Relaxed surfaces of RuPt2Au2 (R-3m)

Miller indices refer to the conventional cell with roughly a = 2.8 Å, c = 34.7 Å. A slab's termination, or an adsorbate's site, needn't be the most stable one. Unless it was free, the lattice is the bulk crystal's, which may come from another functional.

A (0001) slab (2 Au, 2 Pt and 1 Ru atoms), relaxed in RPBE:
5
Lattice="2.8342 0 0 -1.4171 2.4545 0 0 0 23.7148" pbc="T T F"
Au 0 0 7.185
Pt 1.417 0.818 9.69
Ru 0 1.636 11.857
Pt 0 0 14.024
Au 1.417 0.818 16.529

A (0001) slab with H added as an adsorbate (8 Au, 1 H, 8 Pt and 4 Ru atoms), relaxed in RPBE with the first 12 atoms held:
21
Lattice="5.6684 0 0 -2.8342 4.909 0 0 0 23.7148" pbc="T T F"
Au 0 0 5.935
Au 2.834 0 5.935
Au -1.417 2.454 5.935
Au 1.417 2.454 5.935
Pt 1.417 0.818 8.44
Pt 4.251 0.818 8.44
Pt 0 3.273 8.44
Pt 2.834 3.273 8.44
Ru 0 1.636 10.607
Ru 2.834 1.636 10.607
Ru -1.417 4.091 10.607
Ru 1.417 4.091 10.607
Pt -1.417 2.456 12.768
Pt 1.417 2.454 12.814
Pt -2.833 4.908 12.768
Pt -0.001 4.908 12.768
Au 4.251 0.818 15.202
Au 1.417 0.846 15.336
Au 0.024 3.259 15.336
Au 2.81 3.259 15.336
H -1.417 4.091 16.207

A (0001) slab with H added as an adsorbate (8 Au, 1 H, 8 Pt and 4 Ru atoms), relaxed in RPBE with the first 12 atoms held:
21
Lattice="5.6684 0 0 -2.8342 4.909 0 0 0 23.7148" pbc="T T F"
Au 0 0 5.935
Au 2.834 0 5.935
Au -1.417 2.454 5.935
Au 1.417 2.454 5.935
Pt 1.417 0.818 8.44
Pt 4.251 0.818 8.44
Pt 0 3.273 8.44
Pt 2.834 3.273 8.44
Ru 0 1.636 10.607
Ru 2.834 1.636 10.607
Ru -1.417 4.091 10.607
Ru 1.417 4.091 10.607
Pt 0 0 12.756
Pt 2.834 0.005 12.785
Pt 1.421 2.452 12.785
Pt 4.247 2.452 12.785
Au 1.436 0.829 15.336
Au 4.232 0.829 15.336
Au 0 3.273 15.251
Au 2.834 3.251 15.336
H 0 0 16.234

A (0001) slab with H added as an adsorbate (8 Au, 1 H, 8 Pt and 4 Ru atoms), relaxed in RPBE with the first 12 atoms held:
21
Lattice="5.6684 0 0 -2.8342 4.909 0 0 0 23.7148" pbc="T T F"
Au 0 0 5.935
Au 2.834 0 5.935
Au -1.417 2.454 5.935
Au 1.417 2.454 5.935
Pt 1.417 0.818 8.44
Pt 4.251 0.818 8.44
Pt 0 3.273 8.44
Pt 2.834 3.273 8.44
Ru 0 1.636 10.607
Ru 2.834 1.636 10.607
Ru -1.417 4.091 10.607
Ru 1.417 4.091 10.607
Pt 0.011 0.006 12.771
Pt 2.823 0.006 12.771
Pt 1.417 2.442 12.771
Pt -1.417 2.454 12.772
Au 4.251 0.817 15.238
Au 0.001 3.273 15.238
Au 2.833 3.273 15.238
Au 1.417 0.818 15.351
H 1.417 0.818 16.951

A (0001) slab with O2H added as an adsorbate (8 Au, 1 H, 2 O, 8 Pt and 4 Ru atoms), relaxed in RPBE with the first 12 atoms held:
23
Lattice="5.6684 0 0 -2.8342 4.909 0 0 0 23.7148" pbc="T T F"
Au 0 0 5.935
Au 2.834 0 5.935
Au -1.417 2.454 5.935
Au 1.417 2.454 5.935
Pt 1.417 0.818 8.44
Pt 4.251 0.818 8.44
Pt 0 3.273 8.44
Pt 2.834 3.273 8.44
Ru 0 1.636 10.607
Ru 2.834 1.636 10.607
Ru -1.417 4.091 10.607
Ru 1.417 4.091 10.607
Pt 0.011 0.007 12.764
Pt 2.825 0.008 12.764
Pt 1.418 2.439 12.77
Pt -1.417 2.455 12.759
Au 4.248 0.829 15.207
Au -0.006 3.287 15.198
Au 2.829 3.285 15.198
Au 1.41 0.835 15.395
O 1.39 0.627 17.586
O 1.908 1.754 18.286
H 1.091 2.215 18.568
